Relaxed surfaces of InGaS3 (P31c)

Miller indices refer to the conventional cell with roughly a = 9.9 Å, c = 18.7 Å. A slab's termination, or an adsorbate's site, needn't be the most stable one. Unless it was free, the lattice is the bulk crystal's, which may come from another functional.

A (0001) slab (14 Ga, 14 In and 42 S atoms), relaxed in r2SCAN+rVV10 with the first 28 atoms held:
70
Lattice="9.9017 0 0 -4.9509 8.5751 0 0 0 29.8361" pbc="T T F"
In 0 0 11.937
In 6.349 1.219 11.968
In 2.832 2.467 11.968
In -0.71 3.677 11.977
In 5.672 4.889 11.968
In 2.122 6.122 11.977
In -1.412 7.352 11.977
S 2.116 0.429 13.235
S 8.473 1.618 13.235
S 4.264 6.528 13.235
S 4.951 2.858 13.272
S 1.408 4.086 13.273
S -2.116 5.313 13.273
S 0.709 7.751 13.273
S 5.659 0.826 16.575
S -0.693 2.051 16.605
S 2.837 3.262 16.575
S 6.357 4.487 16.575
S 0 5.717 16.563
S 3.521 6.95 16.605
S -2.828 8.149 16.605
Ga 7.775 0.422 17.529
Ga 1.429 1.631 17.529
Ga 4.951 2.858 17.53
Ga -1.418 4.097 17.522
Ga 2.112 5.299 17.522
Ga 5.649 6.522 17.529
Ga -0.694 7.755 17.522
S 2.124 0.412 7.159
S 8.483 1.633 7.159
S 4.951 2.858 7.161
S 1.414 4.087 7.157
S -2.119 5.308 7.157
S 4.246 6.53 7.159
S 0.705 7.756 7.157
Ga 4.247 0.816 8.124
Ga 0.704 2.045 8.119
Ga 7.072 3.27 8.124
Ga 3.534 4.489 8.124
Ga 0 5.717 8.127
Ga -3.532 6.943 8.119
Ga 2.828 8.163 8.119
S 4.241 0.817 10.318
S 0.707 2.051 10.311
S 7.074 3.264 10.318
S 3.538 4.494 10.318
S 0 5.717 10.322
S -3.528 6.937 10.311
S 2.821 8.162 10.311
S 7.777 0.416 19.723
S 1.422 1.632 19.723
S 4.951 2.858 19.723
S -1.418 4.09 19.716
S 2.118 5.302 19.716
S 5.653 6.527 19.723
S -0.7 7.758 19.716
In 0 0 21.374
In 3.537 1.226 21.381
In 7.072 2.45 21.381
In 0.708 3.676 21.373
In 4.244 4.899 21.381
In -2.121 6.123 21.373
In 1.413 7.351 21.373
S 5.658 0.815 22.649
S -0.705 2.043 22.644
S 2.828 3.268 22.649
S 6.367 4.492 22.649
S 0 5.717 22.644
S 3.534 6.943 22.644
S -2.829 8.164 22.644

A (10-10) slab (28 Ga, 28 In and 84 S atoms), relaxed in r2SCAN+rVV10 with the first 78 atoms held:
140
Lattice="9.9017 0 0 0 18.7858 0 0 0 32.3474" pbc="T T F"
Ga 3.533 0.936 11.695
S 3.536 3.146 11.687
S 6.357 9.381 11.686
S 6.359 15.473 11.684
S 1.408 6.08 12.088
Ga 8.484 10.329 12.077
S 8.487 12.539 12.085
S 1.406 18.774 12.086
In 9.192 4.784 12.497
In 0.721 14.167 12.488
Ga 7.063 0.936 12.898
S 7.069 3.146 12.904
S 2.837 9.381 12.912
S 2.835 15.473 12.912
S 4.951 6.079 13.315
Ga 4.951 10.336 13.315
S 4.951 12.547 13.315
S 4.951 18.763 13.315
In 2.832 4.774 13.706
In 7.072 14.177 13.72
Ga 0.698 0.942 14.121
S 0.702 3.149 14.118
S 9.209 9.411 14.122
S 9.215 15.434 14.127
S 8.472 0.018 14.548
Ga 1.429 10.335 14.542
S 1.429 12.542 14.537
S 8.473 6.041 14.555
In 6.349 4.774 14.955
In 3.539 14.177 14.95
S 5.659 9.381 15.347
S 5.659 15.473 15.35
Ga 4.257 0.936 15.353
S 4.248 3.146 15.355
S 2.123 0.018 15.748
S 2.116 6.041 15.745
Ga 7.775 10.335 15.752
S 7.77 12.542 15.754
In 0 4.744 16.174
In 0 14.137 16.174
Ga 7.775 0.942 16.595
S 7.77 3.149 16.593
S 2.123 9.411 16.6
S 2.116 15.434 16.602
S 5.659 6.08 16.998
Ga 4.257 10.329 16.994
S 4.248 12.539 16.993
S 5.659 18.774 17
In 3.539 4.784 17.397
In 6.349 14.167 17.392
Ga 1.429 0.942 17.805
S 1.429 3.149 17.81
S 8.472 9.411 17.799
S 8.473 15.434 17.792
S 9.209 0.018 18.225
S 9.215 6.041 18.221
Ga 0.698 10.335 18.227
S 0.702 12.542 18.23
In 7.072 4.784 18.627
In 2.832 14.167 18.641
Ga 4.951 0.943 19.032
S 4.951 3.154 19.032
S 4.951 9.37 19.032
S 4.951 15.472 19.032
S 2.835 6.08 19.436
Ga 7.063 10.329 19.45
S 7.069 12.539 19.443
S 2.837 18.774 19.435
In 0.721 4.774 19.86
In 9.192 14.177 19.851
Ga 8.484 0.936 20.27
S 8.487 3.146 20.262
S 1.406 9.381 20.262
S 1.408 15.473 20.26
S 6.359 6.08 20.663
Ga 3.533 10.329 20.652
S 3.536 12.539 20.661
S 6.357 18.774 20.661
S 6.725 5.591 6.568
S 3.091 2.871 6.982
In 5.066 4.194 7.644
S 9.523 12.491 7.848
S 0.686 6.113 7.96
S 7.205 9.463 8.208
Ga 2.757 1.27 8.363
In 8.297 5.6 8.402
S 6.939 2.727 8.463
S 0.908 0.124 8.552
Ga 8.973 10.602 8.775
S 3.318 15.251 8.878
In 1.384 13.845 8.986
S 3.631 9.551 9.239
S 4.186 5.72 9.408
S 5.681 12.675 9.379
Ga 5.689 10.405 9.626
S 4.33 0.089 9.689
Ga 6.365 1.103 9.683
In 1.804 5.069 9.853
In 7.654 13.928 10.139
S 9.688 15.318 10.251
Ga 0.152 1.079 10.435
S 9.887 3.277 10.373
S 0.089 9.476 10.504
S 7.672 6.031 10.768
Ga 2.294 10.283 10.829
S 7.899 0.016 10.934
S 2.169 12.525 11.003
In 4.203 14.308 11.038
In 5.57 4.801 11.301
In 5.57 14.194 21.046
S 2.169 3.132 21.345
In 4.203 4.915 21.31
S 7.899 9.408 21.414
Ga 2.294 0.89 21.518
S 7.672 15.424 21.58
S 0.089 0.083 21.843
Ga 0.152 10.472 21.912
S 9.887 12.67 21.974
S 9.688 5.925 22.097
In 7.654 4.536 22.209
In 1.804 14.462 22.495
Ga 5.689 1.012 22.721
S 4.33 9.482 22.658
Ga 6.365 10.496 22.665
S 4.186 15.113 22.939
S 5.681 3.282 22.968
S 3.631 0.158 23.109
In 1.384 4.453 23.361
S 3.318 5.858 23.469
Ga 8.973 1.21 23.573
S 0.908 9.517 23.795
S 6.939 12.12 23.884
In 8.297 14.993 23.945
Ga 2.757 10.663 23.984
S 7.205 0.07 24.139
S 0.686 15.506 24.387
S 9.523 3.098 24.499
In 5.066 13.586 24.704
S 3.091 12.264 25.366
S 6.725 14.984 25.779

A (10-12) slab (28 Ga, 28 In and 84 S atoms), relaxed in r2SCAN+rVV10 with the first 88 atoms held:
140
Lattice="9.9017 0 0 0 25.4369 0 0 0 31.0688" pbc="T T F"
S 4.258 2.552 11.674
Ga 0 3.779 11.701
In 2.832 8.799 11.884
In 2.122 21.534 11.88
S 8.472 14.983 11.988
S 3.536 19.223 11.984
S 8.473 10.308 12.112
S 3.536 6.235 12.278
Ga 0.698 15.954 12.295
S 4.264 22.737 12.428
S 0.708 1.704 12.558
Ga 6.379 2.951 12.607
In 9.192 7.991 12.784
In 5.672 20.696 12.784
S 2.123 14.174 12.874
S 7.069 18.402 12.883
S 4.951 9.499 13.053
S 0 5.412 13.192
Ga 4.257 15.118 13.201
S 7.786 21.946 13.351
S 7.074 0.882 13.503
Ga 2.824 2.136 13.5
In 5.672 7.166 13.673
In 9.192 19.886 13.686
S 5.659 13.308 13.779
S 0.702 17.585 13.781
S 1.408 8.672 13.96
S 6.38 4.584 14.091
Ga 7.775 14.286 14.123
S 1.408 21.119 14.258
S 3.521 0.073 14.389
Ga 9.207 1.293 14.413
In 2.122 6.342 14.589
In 2.832 19.063 14.573
S 9.209 12.504 14.703
S 4.248 16.749 14.693
S 7.786 7.845 14.866
S 2.819 3.764 14.989
Ga 1.429 13.47 15.016
S 4.951 20.29 15.164
Ga 5.649 0.467 15.328
S 0 24.648 15.271
In 8.49 5.513 15.498
In 6.349 18.221 15.495
S 2.837 11.666 15.577
S 7.77 15.916 15.609
S 4.264 6.997 15.738
S 9.199 2.927 15.902
Ga 4.951 12.643 15.923
S 8.473 19.427 16.054
S 6.357 23.828 16.187
Ga 2.112 25.075 16.227
In 4.951 4.659 16.375
In 0 17.377 16.375
S 6.357 10.84 16.482
S 1.429 15.096 16.508
S 0.709 6.201 16.667
S 5.653 2.095 16.817
Ga 8.484 11.803 16.833
S 2.116 18.624 16.933
S 2.837 23.001 17.093
Ga 8.484 24.264 17.115
In 1.398 3.86 17.295
In 3.539 16.582 17.305
S 0 10.002 17.382
S 4.951 14.276 17.414
S 7.067 5.328 17.566
S 2.118 1.275 17.712
Ga 2.112 10.992 17.721
S 5.659 17.808 17.884
S 9.209 22.207 18.007
Ga 4.951 23.435 18.034
In 7.782 3.018 18.217
In 7.072 15.752 18.213
S 3.521 9.202 18.321
S 8.487 13.441 18.317
S 3.522 4.526 18.445
S 8.487 0.454 18.611
Ga 5.649 10.172 18.628
S 9.215 16.955 18.761
S 5.659 21.359 18.891
Ga 1.429 22.606 18.94
In 4.241 2.209 19.117
In 0.721 14.915 19.117
S 7.074 8.393 19.207
S 2.118 12.62 19.216
S 0 3.717 19.386
S 4.951 25.067 19.525
S 2.336 6.739 7.509
S 0.997 19.069 7.655
S 8.681 5.901 8.222
Ga 2.817 20.023 8.423
S 4.32 18.214 8.533
S 3.149 22.126 8.654
Ga 4.056 7.143 8.776
S 5.069 5.095 9.088
Ga 0.794 6.401 9.14
S 7.9 17.339 9.319
Ga 6.317 18.937 9.286
S 4.587 9.164 9.451
Ga 0.157 18.46 9.65
S 1.452 4.198 9.943
Ga 7.291 5.387 9.857
S 6.961 24.331 9.937
S 6.741 20.88 9.997
In 5.091 22.823 10.067
S 1.446 16.533 10.189
S 0.786 8.196 10.499
Ga 3.515 17.457 10.635
S 7.811 3.279 10.795
Ga 3.543 4.574 10.82
In 6.517 9.387 11.093
S 4.998 15.741 11.065
S 0.035 20.112 11.075
In 8.568 23.013 11.24
S 0.964 23.617 11.162
S 7.134 6.943 11.458
Ga 7.11 16.72 11.471
Ga 8.823 9.655 19.441
S 2.845 16.064 19.72
Ga 7.559 22.051 19.732
In 0.617 1.424 20.024
S 6.359 2.855 20.347
S 5.638 11.661 20.343
In 4.184 13.949 20.409
S 6.338 15.212 20.642
In 7.667 13.036 20.697
S 2.094 22.748 20.921
In 6.799 0.538 21.147
S 2.751 1.797 21.224
S 9.299 10.641 21.348
S 9.659 14.274 21.523
In 1.282 12.303 21.579
S 8.039 22.293 21.812
S 9.175 0.613 21.978
In 0.121 23.703 22.247
In 3.421 25.138 22.421
S 3.284 13.108 22.589
S 5.69 25.162 23.145
S 1.808 24.121 23.933

A (10-11) slab (28 Ga, 28 In and 84 S atoms), relaxed in r2SCAN+rVV10 with the first 86 atoms held:
140
Lattice="9.9017 0 0 4.9509 20.6504 0 0 0 32.642" pbc="T T F"
S 12.739 15.725 11.608
Ga 4.951 16.761 11.638
In 8.49 0.283 11.746
S 10.609 5.317 11.79
S 0.709 1.628 11.92
S 7.786 11.869 12.104
In 12.023 10.354 12.301
S 6.38 8.528 12.365
Ga 2.824 6.016 12.554
S 4.951 18.772 12.556
S 6.357 15.216 12.723
Ga 8.484 16.24 12.761
S 7.074 4.824 12.942
In 7.072 20.422 12.864
S 4.264 1.085 13.017
S 4.264 11.33 13.193
In 8.49 9.844 13.42
S 2.819 8.023 13.472
Ga 9.207 5.495 13.682
S 8.487 18.254 13.672
S 9.902 14.694 13.837
Ga 12.014 15.741 13.855
S 3.521 4.326 14.033
In 10.623 19.902 13.982
S 7.786 0.616 14.138
S 10.61 10.857 14.322
In 4.951 9.3 14.516
S 9.199 7.506 14.598
Ga 5.649 4.989 14.805
S 12.019 17.749 14.779
S 3.521 14.22 14.976
Ga 5.649 15.238 14.971
S 9.902 3.776 15.137
In 14.143 19.407 15.088
S 1.408 0.106 15.255
S 7.067 10.302 15.445
In 11.3 8.821 15.638
S 5.653 6.995 15.724
Ga 2.112 4.475 15.915
S 5.653 17.247 15.884
S 7.074 13.722 16.067
Ga 9.207 14.721 16.089
In 7.782 18.897 16.185
S 6.357 3.276 16.261
S 9.902 20.246 16.371
S 3.522 9.808 16.527
S 2.118 6.489 16.827
In 7.782 8.303 16.774
Ga 8.484 3.976 17.009
S 9.199 16.731 17.009
S 10.609 13.175 17.194
Ga 12.726 14.211 17.222
In 11.3 18.378 17.321
S 2.837 2.767 17.376
S 13.423 19.697 17.484
S 9.902 9.327 17.671
S 8.487 5.983 17.935
In 4.241 7.809 17.878
Ga 4.951 3.468 18.139
S 12.721 16.219 18.136
S 4.258 12.694 18.321
Ga 6.379 13.709 18.322
In 4.951 17.844 18.417
S 9.209 2.292 18.489
S 7.067 19.203 18.566
S 6.359 8.818 18.788
In 10.623 7.297 18.977
S 4.951 5.479 19.057
S 6.38 15.714 19.243
Ga 1.429 2.958 19.255
S 7.788 12.164 19.409
Ga 9.902 13.2 19.439
In 8.49 17.372 19.546
S 5.659 1.756 19.591
S 10.61 18.718 19.721
S 2.835 8.309 19.905
In 7.072 6.794 20.102
S 1.429 4.967 20.166
Ga 7.775 2.455 20.355
S 9.902 15.211 20.357
S 11.308 11.655 20.524
Ga 3.533 12.679 20.562
S 2.123 1.263 20.742
In 12.023 16.862 20.665
S 14.166 18.175 20.818
S 9.215 7.769 20.994
S 6.01 0.299 7.073
S 8.762 17.846 7.411
S 5.094 7.469 7.613
Ga 10.619 18.957 7.798
S 9.608 2.996 7.935
In 7.886 1.333 8.281
S 12.127 17.252 8.39
S 11.476 6.895 8.56
Ga 6.804 8.24 8.696
S 14.638 20.259 8.686
S 7.287 10.387 8.824
Ga 14.108 18.218 8.854
S 3.588 2.631 9.133
Ga 3.577 7.657 9.295
In 1.301 2.109 9.535
S 5.778 16.706 9.461
Ga 7.952 17.859 9.494
S 7.854 6.432 9.655
S 3.582 9.765 10.071
In 9.276 11.114 10.238
Ga 10.076 7.002 10.257
S 7.754 19.866 10.349
S 7.042 1.968 10.531
In 4.695 1.031 10.585
S 9.218 16.179 10.57
Ga 11.296 17.208 10.637
S 11.269 12.3 10.7
S 4.283 5.856 10.771
In 5.67 10.665 11.195
S 11.333 19.338 11.181
S 9.941 8.94 11.36
Ga 6.368 6.472 11.488
Ga 4.154 2.13 21.237
In 3.455 6.342 21.236
S 7.715 4.47 21.294
Ga 6.764 12.599 21.456
S 5.032 11.301 21.572
S 13.391 14.69 21.636
In 5.537 16.09 21.628
S 8.566 0.892 21.753
S 7.52 17.58 22.012
S 5.586 7.121 22.228
Ga 0.523 1.827 22.417
In 9.614 5.829 22.512
In 9.153 15.812 22.691
S 4.803 2.995 23.047
S 7.233 14.126 22.963
S 11.184 16.956 23.124
S 2.062 6.269 23.314
In 6.231 5.463 23.993
S 0.951 2.647 24.346
In 2.923 4.139 24.302
S 8.504 5.741 24.665
S 4.645 4.972 25.774
